Relaxed structures: amorphous Bi50Zr45Hf5 oxide

A learned potential made each cell by melting and quenching, and DFT then relaxed it at 0 K.

A cell of the glass, with its volume free (Bi18Hf2O63Zr16), relaxed in r2SCAN+rVV10:
99
Lattice="11.3423 0 0 0 11.3423 0 0 0 11.3423" pbc="T T T"
O 9.28 10.386 0.481
Bi 8.112 6.796 0.805
O 6.445 2.741 1.088
O 2.425 3.752 1.094
O 0.109 0.058 1.214
O 3.801 1.357 1.324
Bi 4.818 8.258 1.603
O 9.133 2.583 1.656
Bi 5.608 0.413 1.776
Bi 11.226 2.253 1.761
O 6.866 8.437 1.948
Bi 5.818 4.387 2.221
O 10.41 5.74 2.339
Zr 9.999 10.553 2.39
O 7.551 5.617 2.487
O 4.242 10.159 2.471
Bi 0.64 7.084 2.779
O 8.073 10.749 3.097
Bi 2.738 3.39 3.276
O 10.669 8.938 3.383
O 10.471 0.914 3.474
O 2.943 8.185 3.528
O 2.228 5.457 3.572
Bi 9.14 4.646 3.704
O 5.748 0.932 3.938
O 0.755 3.049 3.925
O 6.73 3.604 3.938
Bi 7.483 8.77 4.119
O 3.142 0.777 4.348
Zr 3.489 10.026 4.449
Bi 7.781 0.988 4.595
O 5.01 5.896 4.58
O 5.431 8.966 4.587
Zr 3.22 6.746 4.877
O 0.807 7.187 4.905
O 9.417 6.394 4.956
O 1.548 10.145 5.117
Bi 0.061 1.403 5.39
O 4.022 3.443 5.446
Zr 4.497 1.428 5.612
Zr 0.03 9.025 5.575
Zr 5.88 4.427 5.672
O 7.336 10.447 5.728
O 9.777 2.735 5.773
O 10.195 10.766 5.827
Bi 0.337 5.13 6.209
O 7.861 4.747 6.293
O 7.11 7.794 6.275
O 3.624 8.271 6.271
O 4.441 10.778 6.287
O 6.383 2.338 6.392
O 2.364 5.936 6.734
Hf 8.633 6.659 6.776
Zr 5.6 9.098 6.786
O 9.73 8.503 7.071
Zr 8.361 2.957 7.314
O 1.057 8.6 7.345
Zr 8.735 10.425 7.318
O 3.448 1.626 7.438
O 1.011 3.413 7.391
O 8.504 0.996 7.552
O 5.451 4.84 7.624
O 10.51 6.189 7.766
Bi 3.278 3.842 7.879
Bi 2.22 11.175 7.931
Hf 2.893 7.502 8.14
O 5.144 7.663 8.248
O 6.862 9.979 8.297
O 0.293 0.854 8.546
O 9.82 3.716 8.473
O 7.822 6.195 8.67
Bi 5.832 1.417 8.931
Zr 11.034 8.366 8.909
O 3.266 9.325 8.959
Zr 0.184 2.789 9.249
O 7.306 2.95 9.192
Zr 5.782 6.077 9.201
O 9.578 10.088 9.217
O 1.321 7.142 9.443
O 3.64 5.966 9.461
Zr 9.62 5.434 9.634
O 2.072 3.722 9.751
O 3.178 0.403 9.918
O 4.538 2.837 9.87
O 0.745 9.839 9.997
O 9.969 7.308 10.271
O 9.826 1.815 10.422
O 11.236 4.604 10.541
Bi 7.424 9.873 10.483
Zr 10.775 11.334 10.55
O 7.031 0.635 10.685
O 1.004 1.685 10.89
Bi 1.837 5.533 10.919
Bi 2.885 9.944 10.929
Zr 2.986 2.25 11.092
O 8.396 4.713 11.107
Zr 8.103 2.656 11.219
O 6.177 6.489 11.229
O 5.133 9.665 11.305

A cell of the glass, with its volume free (Bi18Hf2O63Zr16), relaxed in r2SCAN+rVV10:
99
Lattice="11.4071 0 0 0 11.4071 0 0 0 11.4071" pbc="T T T"
O 7.245 1.376 0.177
O 7.396 4.148 0.231
Bi 2.496 10.083 0.16
O 4.483 11.326 0.369
O 1.154 4.73 0.789
O 10.719 6.888 0.843
Zr 6.932 8.505 0.823
O 4.936 3.217 0.917
O 6.29 6.617 0.866
Bi 1.652 6.743 1.223
Bi 0.135 2.777 1.344
O 6.762 10.488 1.301
O 2.432 2.326 1.593
Zr 7.118 2.741 1.678
O 10.15 9.64 1.679
O 9.202 2.606 1.888
O 3.729 5.732 1.938
O 5.017 8.71 1.88
Zr 4.968 10.736 2.446
O 8.1 8.168 2.472
Zr 10.159 7.677 2.601
O 5.341 1.416 2.684
Bi 3.941 3.731 2.723
O 2.957 10.914 2.664
O 11.346 1.081 2.948
Bi 5.236 6.913 3.017
O 6.135 4.17 3.052
O 0.569 6.798 3.236
O 11.112 3.761 3.351
Bi 8.61 10.194 3.457
Bi 2.014 1.035 3.746
O 7.685 1.962 3.755
Zr 9.794 2.078 3.889
O 9.511 6.313 4.049
O 3.627 7.867 4.065
O 10.19 8.976 4.32
O 5.572 10.791 4.416
Zr 0.168 5.328 4.563
Zr 5.788 1.535 4.684
Bi 7.668 4.351 4.716
O 7.476 8.99 5.015
O 9.642 0.341 5.055
O 2.127 5.612 5.224
O 3.867 1.565 5.425
O 1.624 11.082 5.444
O 6.166 3.315 5.796
O 0.688 3.446 5.822
Zr 3.095 7.439 5.837
Bi 9.001 7.487 5.828
O 9.314 2.844 5.851
O 7.336 6.077 5.991
O 6.771 0.665 6.265
O 10.564 5.726 6.294
Zr 6.309 10.015 6.328
Bi 0.045 9.949 6.357
O 1.324 8.254 6.465
Bi 2.663 3.89 6.587
O 4.447 6.173 6.681
O 4.277 9.105 6.794
Zr 8.787 0.874 6.854
Bi 3.027 0.114 7.075
O 8.33 10.289 7.303
Bi 10.755 3.988 7.467
O 6.609 8.327 7.575
Zr 6.187 6.176 7.757
O 2.041 1.901 7.864
Bi 5.761 2.464 8.014
O 1.45 4.852 8.03
O 1.144 10.74 8.115
O 10.286 1.147 8.185
O 7.747 1.889 8.443
O 5.728 10.72 8.491
O 6.252 4.407 8.754
Hf 4.819 8.842 8.82
O 8.117 6.819 8.869
Zr 8.132 8.953 8.942
Bi 0.801 7.799 9.089
O 10.176 8.97 9.054
Zr 0.686 1.059 9.209
O 5.101 6.918 9.297
O 10.988 5.916 9.512
O 3.166 9.36 9.708
O 5.174 1.584 9.953
O 0.225 2.96 9.998
Zr 1.484 4.619 10.083
O 3.157 3.538 10.178
O 8.377 10.857 10.185
Bi 9.018 1.661 10.284
O 6.288 9.142 10.319
O 2.109 6.543 10.41
O 2.13 0.598 10.65
Zr 6.232 11.299 10.598
Bi 9.209 6.097 10.687
O 10.823 0.327 10.828
O 0.625 9.039 10.919
Bi 5.514 5.05 10.982
O 8.668 8.307 11.035
Hf 10.197 9.836 11.099
Zr 3.636 1.928 11.253

A cell of the glass, with its volume free (Bi18Hf2O63Zr16), relaxed in r2SCAN+rVV10:
99
Lattice="11.5593 0 0 0 11.5593 0 0 0 11.5593" pbc="T T T"
O 6.368 1.148 0.136
Hf 9.004 6.088 0.116
O 9.874 3.982 0.236
Zr 8.503 0.981 0.314
O 8.431 10.541 0.416
O 7.64 7.593 0.503
O 10.766 7.08 0.61
O 10.49 1.222 0.842
O 3.791 0.728 0.933
Zr 2.738 4.552 0.884
O 4.412 3.542 0.951
O 7.26 4.981 0.961
Bi 1.673 0.095 1.121
O 1.485 6.364 1.054
Zr 11.374 2.945 1.194
Hf 5.915 6.497 1.218
Bi 2.988 7.972 1.702
Bi 9.595 9.108 1.721
O 5.239 8.431 1.793
Bi 5.265 1.855 1.922
O 3.996 6.014 1.891
O 8.026 1.998 2.009
O 9.347 5.776 2.218
O 11.378 10.327 2.167
O 1.376 4.053 2.343
Zr 8.367 3.984 2.407
O 0.89 1.507 2.646
Bi 11.476 6.273 2.712
O 2.421 10.315 2.749
O 10.282 3.231 3.026
O 6.624 6.815 3.157
O 8.105 9.658 3.272
O 5.456 10.944 3.255
O 1.681 7.754 3.489
Zr 6.143 8.973 3.484
Bi 10.273 1.011 3.697
O 10.615 8.137 3.668
Zr 0.714 9.533 3.809
O 3.47 1.457 3.944
O 7.247 4.082 4.036
Bi 1.779 2.716 4.18
Zr 3.704 10.972 4.279
O 4.524 9.059 4.822
Bi 6.844 1.024 4.888
Bi 6.154 5.812 4.951
O 10.814 10.547 4.996
O 0.198 1.564 5.241
O 8.879 1.589 5.329
Bi 9.046 9.087 5.268
O 1.87 10.448 5.329
O 6.86 8.009 5.442
Bi 9.16 3.857 5.983
O 7.431 10.712 5.962
O 4.694 11.465 6.042
O 7.656 5.334 6.345
Zr 0.52 11.492 6.594
O 6.453 2.077 6.654
Bi 5.715 9.553 6.804
Bi 2.399 7.976 7.099
O 9.734 8.139 7.301
Bi 4.511 1.509 7.482
O 1.866 0.943 7.666
O 10.352 11.309 7.691
O 8.835 2.891 7.806
O 9.917 5.138 7.765
O 0.77 9.677 7.776
Bi 0.616 4.953 7.929
Bi 8.317 0.757 8.034
Bi 8.284 6.62 8.2
O 3.994 6.875 8.224
O 3.4 9.405 8.302
O 2.555 3.866 8.403
O 1.122 7.042 8.515
O 5.644 0.144 8.691
Zr 10.322 9.378 8.723
O 11.52 2.964 8.841
O 6.423 8.385 8.967
Bi 4.167 5.044 9.304
O 8.619 10.335 9.304
Zr 1.717 2.055 9.476
Zr 9.701 3.686 9.537
Zr 1.755 9.988 9.636
O 3.724 1.723 9.76
O 11.336 5.325 9.933
O 8.358 5.182 9.954
O 9.209 7.791 9.969
Zr 4.514 8.5 9.962
O 8.821 1.807 10.061
O 1.1 0.238 10.209
O 0.069 8.994 10.289
Zr 7.594 9.119 10.532
Zr 4.864 0.243 10.646
O 2.581 5.409 10.609
O 2.487 8.148 10.635
Zr 0.792 6.939 10.691
O 3.407 10.385 10.707
O 5.06 6.815 10.939
O 5.773 9.877 10.925
O 1.456 2.876 11.492

A cell of the glass, with its volume free (Bi18HfO63Zr17), relaxed in r2SCAN+rVV10:
99
Lattice="11.5109 0 0 0 11.5109 0 0 0 11.5109" pbc="T T T"
O 4.604 6.417 0.151
O 9.239 6.315 0.435
O 1.577 0.141 0.62
Bi 6.719 6.141 0.69
O 9.258 9.288 0.702
O 1.741 3.566 0.787
Bi 1.297 8.303 0.83
O 7.485 2.458 0.992
Bi 10.739 11.431 1.036
Zr 3.151 5.099 1.138
O 11.261 2.009 1.193
O 4.708 3.798 1.349
O 0.304 6.029 1.812
O 9.933 4.091 2.149
O 2.676 7.023 2.067
Bi 7.681 9.799 2.069
Bi 3.044 0.067 2.225
O 9.05 0.531 2.295
O 2.203 9.609 2.341
O 7.16 7.75 2.534
Zr 8.579 2.614 2.635
Zr 0.625 3.244 2.705
Bi 9.946 6.129 2.818
Bi 4.274 8.286 2.9
O 1.82 1.587 3.014
O 2.403 4.621 3.011
O 11.202 10.688 3.01
O 4.9 6.222 3.379
Bi 4.815 3.665 3.631
O 7.031 3.653 3.587
O 0.252 7.847 3.658
O 10.55 2.213 3.924
Zr 1.612 6.353 3.889
O 8.551 9.995 3.984
O 11.433 5.145 4.182
Zr 9.84 0.22 4.341
Zr 1.007 9.665 4.261
O 2.783 8.16 4.444
O 2.607 10.972 4.354
O 8.188 1.518 4.53
O 4.127 1.616 4.599
Bi 6.646 6.707 4.594
O 1.228 3.141 4.779
O 5.675 8.568 4.917
O 9.088 4.418 5.09
Zr 1.963 1.297 5.192
O 0.27 0.003 5.329
Zr 10.92 3.672 5.575
Zr 7.759 3.084 5.79
O 5.688 3.305 5.815
O 2.127 6.185 5.919
Bi 7.318 9.935 5.966
O 0.301 9.025 6.235
O 9.413 10.987 6.342
Zr 5.041 1.284 6.407
O 5.056 6.257 6.387
O 8.147 7.949 6.436
Bi 3.505 7.835 6.532
O 3.074 0.826 6.928
O 5.186 10.823 6.935
O 7.08 1.302 6.983
O 3.103 3.871 6.961
O 0.847 2.03 7.092
O 9.57 2.726 7.078
Bi 10.128 7.458 7.246
O 11.481 4.745 7.26
Bi 11.216 10.661 7.435
Zr 5.073 4.481 7.488
O 7.197 4.531 7.453
Zr 1.874 5.269 7.779
O 4.826 2.434 8.179
Zr 2.757 2.258 8.314
O 2.136 7.156 8.408
Zr 11.086 2.816 8.506
O 6.973 9.655 8.47
Bi 6.737 7.529 8.553
O 10.011 9.056 8.643
Bi 8.059 0.602 8.745
O 3.956 5.341 8.919
O 4.675 8.246 8.896
O 8.904 6.568 8.956
Bi 4.94 10.489 9.045
O 1.411 3.619 9.249
Zr 8.248 4.502 9.159
O 7.811 2.537 9.583
O 10.105 4.119 9.672
O 11.359 1.375 9.871
O 6.383 0.328 10.012
O 2.983 1.481 10.122
Hf 3.431 7.099 10.071
O 6.737 4.757 10.432
O 11.245 7.327 10.535
O 7.175 7.716 10.749
Zr 9.36 7.933 10.666
Bi 6.065 2.587 11.004
O 2.867 8.751 11.038
O 2.046 5.981 11.11
Zr 1.317 1.912 11.175
Bi 11.347 5.305 11.297

A cell of the glass, with its volume free (Bi18Hf2O63Zr16), relaxed in r2SCAN+rVV10:
99
Lattice="11.4183 0 0 0 11.4183 0 0 0 11.4183" pbc="T T T"
O 2.269 2.064 0.199
Bi 4.821 6.753 0.15
O 6.448 11.213 0.245
O 9.349 0.459 0.506
O 11.155 7.397 0.939
O 8.282 8.525 0.913
O 2.972 7.425 1.128
Zr 7.114 4.222 1.17
Bi 4.06 0.934 1.36
Zr 6.528 9.409 1.392
O 7.889 2.279 1.473
O 8.881 5.388 1.529
O 5.381 5.103 1.637
Bi 0.782 1.756 1.788
Zr 9.446 7.344 2.107
O 5.426 7.83 2.066
O 4.642 10.361 2.184
O 1.64 9.472 2.346
Bi 8.73 0.537 2.666
O 2.455 0.904 2.732
O 0.856 3.614 2.734
Zr 3.485 8.707 2.738
Bi 1.473 5.725 2.835
O 7.278 4.252 3.319
O 7.216 10.065 3.277
Bi 9.473 4.141 3.365
O 10.728 6.08 3.433
O 9.869 8.976 3.41
O 10.857 0.2 3.515
O 7.884 7.262 3.48
Bi 6.032 6.043 3.843
O 3.289 6.91 3.772
Zr 0.302 9.635 3.828
O 8.953 1.887 4.412
O 0.933 7.867 4.59
O 3.678 9.397 4.7
Bi 5.057 11.107 4.656
Zr 8.124 8.967 4.756
O 1.506 5.383 4.988
O 9.25 5.085 5.395
Zr 11.086 6.234 5.514
Bi 10.425 0.774 5.694
Zr 2.695 7.228 5.772
O 7.055 7.611 5.807
O 0.256 10.284 5.781
O 6.495 5.025 5.919
O 4.645 6.707 5.949
O 9.625 7.706 5.928
O 6.366 9.924 5.939
O 8.923 10.592 6.036
O 3.749 0.555 6.08
Bi 7.513 2.952 6.073
O 6.292 1.057 6.43
O 3.863 3.32 6.639
Bi 1.745 3.415 6.761
Hf 8.092 6.187 6.827
O 11.265 4.964 7.15
O 0.755 7.429 7.07
Zr 5.589 8.299 7.138
Bi 2.341 10.527 7.106
O 8.819 1.613 7.3
Zr 4.801 5.106 7.263
O 2.704 5.682 7.308
O 3.592 8.534 7.326
Bi 10.565 8.793 7.636
Zr 7.522 11.288 7.569
Zr 4.618 1.629 7.678
O 1.845 1.356 7.753
O 6.032 3.267 7.81
O 8.38 4.495 8.026
O 6.317 6.523 8.041
O 8.978 7.314 8.33
O 6.398 9.664 8.49
O 3.898 11.213 8.571
Bi 10.172 3.284 8.714
Zr 0.953 6.014 8.69
O 1.606 3.941 8.954
O 6.318 0.823 9.143
O 1.289 10.431 9.178
O 4.79 4.903 9.354
O 8.725 11.327 9.368
O 3.75 2.227 9.47
Hf 6.818 4.166 9.48
O 11.284 7.704 9.531
Zr 2.1 0.836 9.767
O 10.713 5.098 9.823
Zr 5.257 10.587 9.996
O 8.544 2.967 10.06
O 0.075 1.244 10.216
O 2.211 6.477 10.204
Bi 9.399 6.698 10.387
Bi 3.135 3.982 10.482
Bi 10.488 10.848 10.45
Zr 7.691 1.317 10.901
O 7.229 5.533 10.877
O 6.25 2.98 11.035
O 5.45 8.851 11.034
O 3.499 11.165 11.096
Bi 1.391 8.24 11.24

A cell of the glass, with its volume free (Bi18Hf2O63Zr16), relaxed in r2SCAN+rVV10:
99
Lattice="11.3883 0 0 0 11.3883 0 0 0 11.3883" pbc="T T T"
Bi 4.049 1.196 0.007
O 6.466 1.613 0.206
Bi 6.714 9.518 0.301
Zr 9.074 4.351 0.528
O 4.76 5.781 0.809
O 8.972 8.803 0.807
Bi 2.25 8.977 0.882
O 9.679 6.253 0.983
O 2.188 6.86 1.212
O 8.85 2.222 1.325
Zr 5.699 3.977 1.346
Bi 0.472 2.395 1.446
O 7.863 11.079 1.412
O 1.293 4.376 1.56
O 0.251 8.668 1.615
O 5.239 10.87 1.603
O 4.592 2.142 1.875
Bi 10.121 10.166 1.916
Zr 6.461 0.993 2.345
Bi 0.16 6.102 2.288
O 4.227 8.367 2.263
O 7.072 5.345 2.389
O 10.054 4.093 2.456
Zr 3.705 6.397 2.563
O 2.449 10.489 2.607
Bi 7.053 7.473 2.822
O 6.793 2.977 2.98
O 4.424 4.421 3.11
O 1.967 2.169 3.201
O 10.828 1.543 3.429
Zr 4.308 10.134 3.369
Zr 9.099 2.611 3.524
O 8.022 0.751 3.774
O 2.125 6.457 3.826
Zr 3.881 2.507 3.884
O 5.37 6.662 3.923
O 4.975 0.703 3.994
O 9.399 9.374 4.018
O 6.298 9.593 4.194
Zr 6.471 4.761 4.381
O 10.669 6.213 4.63
O 7.955 6.953 4.582
Bi 1.251 9.906 4.611
Zr 0.831 2.106 4.943
O 8.363 4.163 4.879
Zr 7.899 10.468 4.931
O 3.309 9.526 5.083
O 0.656 4.204 5.222
O 5.311 3.245 5.329
Zr 9.638 7.792 5.483
O 2.802 2.548 5.618
O 10.102 2.515 5.624
Zr 1.252 6.219 5.606
O 0.965 0.26 5.777
Hf 10.135 4.616 5.936
O 0.391 8.16 5.91
Bi 4.891 7.711 6.177
O 5.856 5.527 6.3
O 7.685 0.454 6.46
O 3.181 6.124 6.456
O 8.547 9.269 6.581
Bi 5.681 1.165 6.809
O 9.135 6.363 6.802
Bi 4.107 4.222 7.023
O 0.2 5.643 7.298
Bi 9.027 1.87 7.608
O 7.034 2.775 7.599
O 5.882 10.279 7.693
O 9.67 3.919 7.831
O 6.461 7.613 7.84
O 3.625 8.403 7.877
Bi 7.458 5.63 7.965
Zr 7.607 9.274 8.452
Bi 1.588 7.55 8.63
Bi 4.018 10.252 8.752
O 5.088 1.493 8.965
O 5.401 4.754 8.952
O 9.778 9.066 9.143
O 1.458 4.155 9.188
Zr 10.972 4.837 9.198
Bi 11.133 10.656 9.233
Zr 6.316 2.945 9.715
O 8.323 2.254 9.77
O 1.386 9.465 9.833
O 2.997 6.598 9.885
O 9.059 5.595 9.959
O 0.03 6.724 10.027
O 7.627 7.927 10.035
O 7.542 10.721 10.043
Bi 5.069 6.776 10.16
O 4.818 9.185 10.365
Zr 9.555 7.466 10.69
O 10.677 3.696 10.939
O 4.609 3.266 10.973
Bi 2.522 4.419 11.001
O 10.343 11.384 11.079
Hf 8.468 0.91 11.224
O 7.098 4.233 11.272
O 2.146 2.177 11.368
